Relaxed structures from a DFT study of SiCl4 adsorbed on fluorinated α-Al2O3(1-102), with 8.2 terminal F and 8.2 bridging F per nm²

They can include metastable forms and reference structures, such as a clean host or a free molecule. Learned potentials proposed many of the starting structures, and made any amorphous part.

A slab (Al60F40O70), relaxed in r2SCAN+rVV10 with the first 60 atoms held:
170
Lattice="10.7983 0 0 0.6738 11.2722 0 0 0 29" pbc="T T F"
F 8.85 0.266 5
F 0.411 1.904 5.001
F 4.666 2.52 5.001
F 7.024 4.159 5.001
F 0.482 4.775 5.001
F 2.84 6.413 5.001
F 7.095 7.029 5
F 9.453 8.667 5.001
F 2.911 9.284 5.001
F 5.269 10.922 5.001
F 1.98 0.335 6.452
F 6.678 0.714 6.452
F 8.594 2.59 6.452
F 2.493 2.968 6.452
F 4.409 4.844 6.452
F 9.107 5.222 6.452
F 11.023 7.099 6.452
F 4.922 7.477 6.452
F 6.838 9.353 6.452
F 0.738 9.731 6.452
Al 8.525 0.551 6.565
Al 0.829 1.789 6.566
Al 4.34 2.805 6.566
Al 7.442 4.043 6.566
Al 10.954 5.06 6.566
Al 3.258 6.297 6.566
Al 6.769 7.314 6.565
Al 9.871 8.552 6.565
Al 2.585 9.569 6.565
Al 5.686 10.806 6.566
O 10.213 0.896 7.395
O 4.372 1.134 7.395
O 6.029 3.15 7.395
O 10.986 3.389 7.395
O 1.844 5.405 7.395
O 6.801 5.643 7.395
O 8.458 7.659 7.395
O 2.617 7.898 7.395
O 4.273 9.914 7.395
O 9.231 10.152 7.395
Al 2.865 0.33 8.176
Al 6.187 1.45 8.176
Al 9.479 2.585 8.176
Al 2.002 3.704 8.176
Al 5.295 4.839 8.176
Al 8.616 5.959 8.176
Al 1.11 7.094 8.176
Al 4.431 8.213 8.176
Al 7.724 9.348 8.176
Al 11.045 10.468 8.176
O 8.004 1.367 8.489
O 1.796 1.802 8.488
O 3.819 3.622 8.489
O 8.411 4.057 8.489
O 10.433 5.876 8.489
O 4.226 6.311 8.489
O 6.248 8.13 8.489
O 10.84 8.565 8.489
O 2.063 10.385 8.489
O 6.655 10.82 8.489
O 10.1 2.154 9.843
O 1.316 3.978 9.848
O 1.727 6.671 9.847
O 5.485 1.726 9.851
O 5.91 4.419 9.852
O 7.915 6.239 9.851
O 3.736 8.494 9.855
O 8.337 8.919 9.851
O 10.348 10.737 9.852
O 4.144 11.176 9.854
Al 8.586 0.927 10.197
Al 1.113 2.06 10.198
Al 4.409 3.187 10.196
Al 7.722 4.292 10.187
Al 11.03 5.428 10.187
Al 3.538 6.55 10.193
Al 6.829 7.695 10.187
Al 10.158 8.811 10.189
Al 2.645 9.961 10.195
Al 5.955 11.083 10.193
O 7.088 0.087 10.908
O 1.229 0.352 10.928
O 2.92 2.349 10.916
O 7.831 2.588 10.86
O 9.531 4.604 10.892
O 3.669 4.855 10.922
O 5.345 6.864 10.921
O 10.274 7.109 10.915
O 1.156 9.112 10.921
O 6.088 9.37 10.921
Al 6.374 1.768 11.642
Al 9.651 2.88 11.604
Al 5.485 5.153 11.639
Al 8.772 6.255 11.604
Al 1.279 7.401 11.63
Al 4.58 8.541 11.615
Al 7.899 9.667 11.611
Al 11.196 10.803 11.636
Al 3.019 0.667 11.667
Al 2.182 3.996 11.667
O 4.839 0.543 11.981
O 9.435 0.958 11.971
O 0.668 2.8 11.978
O 5.29 3.231 11.982
O 7.297 5.049 11.998
O 1.105 5.485 11.955
O 3.093 7.31 11.983
O 7.7 7.737 11.976
O 9.702 9.539 11.982
O 3.505 9.997 11.98
O 8.909 3.124 13.205
O 6.937 1.309 13.336
O 2.811 3.588 13.337
O 4.805 5.431 13.348
O 9.402 5.848 13.301
O 5.159 8.129 13.333
O 7.215 9.904 13.349
O 1.002 10.299 13.334
O 2.337 0.909 13.392
O 0.591 7.632 13.363
Al 5.46 0.155 13.646
Al 4.583 3.51 13.65
Al 0.44 5.681 13.63
Al 6.938 8.01 13.6
Al 10.326 9.1 13.63
Al 2.829 10.274 13.649
Al 8.818 1.387 13.745
Al 7.952 4.495 13.676
Al 3.71 6.885 13.65
Al 1.102 2.448 13.751
O 10.569 1.439 14.386
O 4.747 1.815 14.444
O 0.643 4.11 14.396
O 7.132 6.401 14.412
O 4.63 10.589 14.432
O 9.578 10.774 14.439
O 6.395 3.834 14.455
O 2.227 6.111 14.465
O 8.828 8.307 14.497
O 2.972 8.589 14.454
Al 8.895 6.539 14.93
Al 8.108 9.94 15.084
Al 11.3 11.12 15.086
Al 3.286 0.964 15.186
Al 5.75 5.44 15.223
Al 1.564 7.672 15.246
Al 6.427 2.176 15.295
Al 2.221 4.4 15.251
Al 4.648 8.934 15.265
F 6.32 0.052 15.405
F 8.161 1.873 15.405
F 2.153 2.389 15.408
F 4.112 4.286 15.392
F 8.678 4.844 15.395
F 4.605 6.911 15.372
F 6.539 8.789 15.395
F 11.198 9.132 15.387
F 2.272 10.96 15.414
F 10.605 6.561 15.463
F 3.644 0.753 16.768
F 5.988 2.456 16.841
F 1.942 4.676 16.841
F 6.269 5.486 16.78
F 1.906 7.615 16.84
F 8.61 9.854 16.778
F 10.849 11.26 16.796
F 4.408 9.161 16.859
Al 9.677 10.653 17.985
F 8.194 0.664 18.56
F 10.355 9.425 18.801
